Relaxed structures from a DFT study of atomic O adsorbed on Rh(111) precovered with 4.0 Cl per nm²

They can include metastable forms and reference structures, such as a clean host or a free molecule. Learned potentials proposed many of the starting structures, and made any amorphous part.

A slab (Cl4ORh64), relaxed in rev-vdW-DF2 with the first 32 atoms held:
69
Lattice="10.7803 0 0 -5.3901 9.336 0 0 0 22.5" pbc="T T F"
Rh 0 1.556 6
Rh 2.695 1.556 6
Rh 5.39 1.556 6
Rh 8.085 1.556 6
Rh -1.347 3.89 6
Rh 1.347 3.89 6
Rh 4.043 3.89 6
Rh 6.738 3.89 6
Rh -2.695 6.224 6
Rh 0 6.224 6
Rh 2.695 6.224 6
Rh 5.39 6.224 6
Rh -4.043 8.558 6
Rh -1.348 8.558 6
Rh 1.348 8.558 6
Rh 4.043 8.558 6
Rh 1.347 0.778 8.2
Rh 4.043 0.778 8.2
Rh 6.738 0.778 8.2
Rh 9.433 0.778 8.2
Rh 0 3.112 8.2
Rh 2.695 3.112 8.2
Rh 5.39 3.112 8.2
Rh 8.085 3.112 8.2
Rh -1.347 5.446 8.2
Rh 1.347 5.446 8.2
Rh 4.043 5.446 8.2
Rh 6.738 5.446 8.2
Rh -2.695 7.78 8.2
Rh 0 7.78 8.2
Rh 2.695 7.78 8.2
Rh 5.39 7.78 8.2
Rh 8.081 0.005 10.323
Rh 2.696 4.668 10.35
Rh 2.692 0 10.359
Rh 5.396 0.013 10.393
Rh -1.337 2.331 10.416
Rh 1.342 2.334 10.351
Rh 4.037 2.338 10.406
Rh 6.742 2.33 10.367
Rh -0.014 4.674 10.354
Rh 5.391 4.667 10.366
Rh 8.069 4.66 10.386
Rh -1.353 7.006 10.358
Rh 1.349 6.997 10.413
Rh 4.039 7.01 10.362
Rh 6.736 6.997 10.43
Rh 5.383 9.331 10.364
Rh 0.003 1.582 12.548
Rh 1.335 3.894 12.503
Rh 4.001 3.88 12.532
Rh 2.66 6.214 12.54
Rh -1.329 8.568 12.523
Rh 2.71 1.562 12.551
Rh 5.367 1.558 12.572
Rh 8.109 1.552 12.587
Rh -1.349 3.861 12.557
Rh 6.749 3.859 12.568
Rh -2.726 6.238 12.566
Rh 0.01 6.248 12.555
Rh 5.398 6.249 12.568
Rh -4.043 8.53 12.563
Rh 1.316 8.541 12.606
Rh 4.043 8.554 12.569
O 2.687 9.302 13.809
Cl 1.358 0.785 14.41
Cl -1.352 5.449 14.41
Cl 3.983 5.521 14.413
Cl 6.038 2.696 14.558

A slab (Cl4ORh64), relaxed in rev-vdW-DF2 with the first 32 atoms held:
69
Lattice="10.7803 0 0 -5.3901 9.336 0 0 0 22.5" pbc="T T F"
Rh 0 1.556 6
Rh 2.695 1.556 6
Rh 5.39 1.556 6
Rh 8.085 1.556 6
Rh -1.347 3.89 6
Rh 1.347 3.89 6
Rh 4.043 3.89 6
Rh 6.738 3.89 6
Rh -2.695 6.224 6
Rh 0 6.224 6
Rh 2.695 6.224 6
Rh 5.39 6.224 6
Rh -4.043 8.558 6
Rh -1.348 8.558 6
Rh 1.348 8.558 6
Rh 4.043 8.558 6
Rh 1.347 0.778 8.2
Rh 4.043 0.778 8.2
Rh 6.738 0.778 8.2
Rh 9.433 0.778 8.2
Rh 0 3.112 8.2
Rh 2.695 3.112 8.2
Rh 5.39 3.112 8.2
Rh 8.085 3.112 8.2
Rh -1.347 5.446 8.2
Rh 1.347 5.446 8.2
Rh 4.043 5.446 8.2
Rh 6.738 5.446 8.2
Rh -2.695 7.78 8.2
Rh 0 7.78 8.2
Rh 2.695 7.78 8.2
Rh 5.39 7.78 8.2
Rh 6.734 2.331 10.345
Rh 2.694 0.012 10.379
Rh 8.088 0.004 10.372
Rh 1.344 2.331 10.352
Rh 4.046 2.326 10.364
Rh 9.423 2.337 10.382
Rh 0.011 4.659 10.362
Rh 2.698 4.684 10.375
Rh 5.382 4.659 10.39
Rh 8.073 4.675 10.36
Rh -4.034 7.001 10.379
Rh -1.352 7.006 10.351
Rh 1.333 7.002 10.376
Rh 4.042 7.006 10.359
Rh 0 9.322 10.415
Rh 5.388 9.319 10.408
Rh -0.033 1.568 12.517
Rh 2.678 1.553 12.529
Rh 1.346 3.884 12.54
Rh 4.051 3.924 12.543
Rh 2.685 6.214 12.539
Rh 5.415 6.213 12.52
Rh 1.302 8.538 12.544
Rh 5.408 1.542 12.551
Rh 8.1 1.587 12.563
Rh -1.326 3.878 12.58
Rh 6.694 3.884 12.557
Rh -2.713 6.186 12.588
Rh -0.017 6.212 12.588
Rh -4.055 8.561 12.577
Rh -1.363 8.603 12.575
Rh 4.077 8.567 12.562
O -1.351 5.418 13.837
Cl 6.741 2.319 14.449
Cl 2.686 3.159 14.411
Cl 2.693 7.783 14.402
Cl -2.714 8.489 14.553

A slab (Cl4ORh64), relaxed in rev-vdW-DF2 with the first 32 atoms held:
69
Lattice="10.7803 0 0 -5.3901 9.336 0 0 0 22.5" pbc="T T F"
Rh 0 1.556 6
Rh 2.695 1.556 6
Rh 5.39 1.556 6
Rh 8.085 1.556 6
Rh -1.347 3.89 6
Rh 1.347 3.89 6
Rh 4.043 3.89 6
Rh 6.738 3.89 6
Rh -2.695 6.224 6
Rh 0 6.224 6
Rh 2.695 6.224 6
Rh 5.39 6.224 6
Rh -4.043 8.558 6
Rh -1.348 8.558 6
Rh 1.348 8.558 6
Rh 4.043 8.558 6
Rh 1.347 0.778 8.2
Rh 4.043 0.778 8.2
Rh 6.738 0.778 8.2
Rh 9.433 0.778 8.2
Rh 0 3.112 8.2
Rh 2.695 3.112 8.2
Rh 5.39 3.112 8.2
Rh 8.085 3.112 8.2
Rh -1.347 5.446 8.2
Rh 1.347 5.446 8.2
Rh 4.043 5.446 8.2
Rh 6.738 5.446 8.2
Rh -2.695 7.78 8.2
Rh 0 7.78 8.2
Rh 2.695 7.78 8.2
Rh 5.39 7.78 8.2
Rh 1.344 2.337 10.325
Rh 2.689 0.01 10.365
Rh 8.085 0.017 10.38
Rh -1.34 2.33 10.365
Rh 4.03 2.348 10.387
Rh 6.735 2.336 10.356
Rh -2.693 4.679 10.376
Rh -0.011 4.653 10.39
Rh 2.694 4.674 10.402
Rh 5.399 4.663 10.368
Rh -1.353 7.005 10.356
Rh 1.349 6.997 10.351
Rh 4.039 7.005 10.365
Rh 6.723 7.002 10.378
Rh -5.384 9.327 10.419
Rh -0.007 9.324 10.398
Rh 5.36 1.539 12.521
Rh 8.087 1.548 12.543
Rh -1.343 3.922 12.548
Rh 6.728 3.882 12.529
Rh -2.681 6.219 12.537
Rh 0.001 6.205 12.516
Rh 2.645 6.214 12.54
Rh 0.007 1.54 12.591
Rh 2.713 1.574 12.594
Rh 1.338 3.918 12.603
Rh 4.077 3.887 12.566
Rh 5.391 6.207 12.556
Rh -4.073 8.543 12.551
Rh -1.329 8.581 12.559
Rh 1.305 8.584 12.552
Rh 4.053 8.588 12.562
O 1.348 2.348 13.816
Cl 8.124 3.088 14.415
Cl -2.697 7.777 14.408
Cl 2.643 7.857 14.408
Cl 4.765 5.021 14.552

A slab (Cl4ORh64), relaxed in rev-vdW-DF2 with the first 32 atoms held:
69
Lattice="10.7803 0 0 -5.3901 9.336 0 0 0 22.5" pbc="T T F"
Rh 0 1.556 6
Rh 2.695 1.556 6
Rh 5.39 1.556 6
Rh 8.085 1.556 6
Rh -1.347 3.89 6
Rh 1.347 3.89 6
Rh 4.043 3.89 6
Rh 6.738 3.89 6
Rh -2.695 6.224 6
Rh 0 6.224 6
Rh 2.695 6.224 6
Rh 5.39 6.224 6
Rh -4.043 8.558 6
Rh -1.348 8.558 6
Rh 1.348 8.558 6
Rh 4.043 8.558 6
Rh 1.347 0.778 8.2
Rh 4.043 0.778 8.2
Rh 6.738 0.778 8.2
Rh 9.433 0.778 8.2
Rh 0 3.112 8.2
Rh 2.695 3.112 8.2
Rh 5.39 3.112 8.2
Rh 8.085 3.112 8.2
Rh -1.347 5.446 8.2
Rh 1.347 5.446 8.2
Rh 4.043 5.446 8.2
Rh 6.738 5.446 8.2
Rh -2.695 7.78 8.2
Rh 0 7.78 8.2
Rh 2.695 7.78 8.2
Rh 5.39 7.78 8.2
Rh 8.084 0.002 10.345
Rh 1.339 2.333 10.349
Rh 2.696 0.001 10.359
Rh 5.382 0 10.422
Rh 4.046 2.345 10.377
Rh 6.739 2.334 10.362
Rh 9.419 2.333 10.367
Rh -0.012 4.672 10.352
Rh 2.69 4.654 10.381
Rh 5.392 4.672 10.355
Rh 8.08 4.672 10.429
Rh -1.355 7.006 10.358
Rh 1.35 7.006 10.384
Rh 4.041 7.012 10.351
Rh 6.724 6.997 10.381
Rh -5.379 9.334 10.412
Rh 0.025 1.53 12.543
Rh 8.085 1.541 12.538
Rh 2.699 1.574 12.511
Rh 5.366 1.553 12.546
Rh 1.323 3.892 12.537
Rh 0.018 6.232 12.514
Rh -1.373 3.914 12.559
Rh 3.995 3.898 12.617
Rh 6.778 3.866 12.571
Rh -2.714 6.192 12.56
Rh 2.66 6.223 12.582
Rh 5.371 6.226 12.587
Rh 1.345 8.533 12.566
Rh -4.074 8.559 12.554
Rh -1.331 8.566 12.558
Rh 4.04 8.588 12.557
O 3.999 5.513 13.834
Cl -0.01 3.118 14.405
Cl -2.697 7.785 14.407
Cl 5.741 2.883 14.506
Cl 2.704 9.297 14.454

A slab (Cl4ORh64), relaxed in rev-vdW-DF2 with the first 32 atoms held:
69
Lattice="10.7803 0 0 -5.3901 9.336 0 0 0 22.5" pbc="T T F"
Rh 0 1.556 6
Rh 2.695 1.556 6
Rh 5.39 1.556 6
Rh 8.085 1.556 6
Rh -1.347 3.89 6
Rh 1.347 3.89 6
Rh 4.043 3.89 6
Rh 6.738 3.89 6
Rh -2.695 6.224 6
Rh 0 6.224 6
Rh 2.695 6.224 6
Rh 5.39 6.224 6
Rh -4.043 8.558 6
Rh -1.348 8.558 6
Rh 1.348 8.558 6
Rh 4.043 8.558 6
Rh 1.347 0.778 8.2
Rh 4.043 0.778 8.2
Rh 6.738 0.778 8.2
Rh 9.433 0.778 8.2
Rh 0 3.112 8.2
Rh 2.695 3.112 8.2
Rh 5.39 3.112 8.2
Rh 8.085 3.112 8.2
Rh -1.347 5.446 8.2
Rh 1.347 5.446 8.2
Rh 4.043 5.446 8.2
Rh 6.738 5.446 8.2
Rh -2.695 7.78 8.2
Rh 0 7.78 8.2
Rh 2.695 7.78 8.2
Rh 5.39 7.78 8.2
Rh 1.339 7.004 10.323
Rh -0.007 0.013 10.373
Rh 1.359 2.33 10.369
Rh 4.042 2.339 10.358
Rh 6.722 2.337 10.404
Rh 9.426 2.339 10.355
Rh -2.682 4.662 10.373
Rh 0.001 4.677 10.372
Rh 2.677 4.67 10.387
Rh 5.39 4.683 10.385
Rh -4.039 6.999 10.367
Rh -1.352 7.013 10.419
Rh 4.041 6.995 10.36
Rh -2.707 9.327 10.378
Rh 0.001 9.332 10.368
Rh 2.698 9.319 10.387
Rh 8.054 1.534 12.52
Rh -0.013 1.551 12.533
Rh 2.691 1.571 12.538
Rh -1.354 3.895 12.537
Rh 1.383 3.878 12.546
Rh 4.032 3.916 12.525
Rh 5.348 6.208 12.542
Rh -4.042 8.566 12.543
Rh 4.028 8.598 12.538
Rh 5.419 1.577 12.56
Rh 6.737 3.878 12.577
Rh -2.67 6.202 12.574
Rh -0.011 6.242 12.591
Rh 2.692 6.205 12.59
Rh -1.384 8.544 12.55
Rh 1.361 8.572 12.597
O 1.354 7.004 13.821
Cl 4.034 0.794 14.406
Cl 0.041 3.075 14.413
Cl 5.345 7.871 14.409
Cl 7.431 5.014 14.558
